Relaxed point defects in Ba4Ir3Si20 (Pm-3n)

Each is one defect in a periodic cell, named by the atoms that it adds and removes. Nearby atoms may have rearranged, and its site needn't be the most stable one. Unless it was free, the lattice is the bulk crystal's, which may come from another functional.

One Ba vacancy (Ba7Ir6Si40), relaxed in r2SCAN:
53
Lattice="10.3735 0 0 0 10.3735 0 0 0 10.3735" pbc="T T T"
Si 3.254 1.276 0
Si 7.119 1.276 0
Ir 5.187 2.588 0
Ba 2.583 5.187 0
Ba 7.79 5.187 0
Ir 5.187 7.786 0
Si 3.254 9.097 0
Si 7.119 9.097 0
Si 0 3.254 1.276
Si 0 7.119 1.276
Si 1.88 1.88 1.88
Si 8.493 1.88 1.88
Si 5.187 3.899 1.925
Si 5.187 6.475 1.925
Si 1.88 8.493 1.88
Si 8.493 8.493 1.88
Ba 5.187 0 2.583
Ir 0 5.187 2.588
Si 1.276 0 3.254
Si 9.097 0 3.254
Si 3.254 3.254 3.254
Si 7.119 3.254 3.254
Si 3.254 7.119 3.254
Si 7.119 7.119 3.254
Si 1.925 5.187 3.899
Si 8.448 5.187 3.899
Ir 2.588 0 5.187
Ir 7.786 0 5.187
Si 3.899 1.925 5.187
Si 6.475 1.925 5.187
Ba 0 2.583 5.187
Ba 5.187 5.187 5.187
Ba 0 7.79 5.187
Si 3.899 8.448 5.187
Si 6.475 8.448 5.187
Si 1.925 5.187 6.475
Si 8.448 5.187 6.475
Si 1.276 0 7.119
Si 9.097 0 7.119
Si 3.254 3.254 7.119
Si 7.119 3.254 7.119
Si 3.254 7.119 7.119
Si 7.119 7.119 7.119
Ba 5.187 0 7.79
Ir 0 5.187 7.786
Si 5.187 3.899 8.448
Si 5.187 6.475 8.448
Si 1.88 1.88 8.493
Si 8.493 1.88 8.493
Si 1.88 8.493 8.493
Si 8.493 8.493 8.493
Si 0 3.254 9.097
Si 0 7.119 9.097
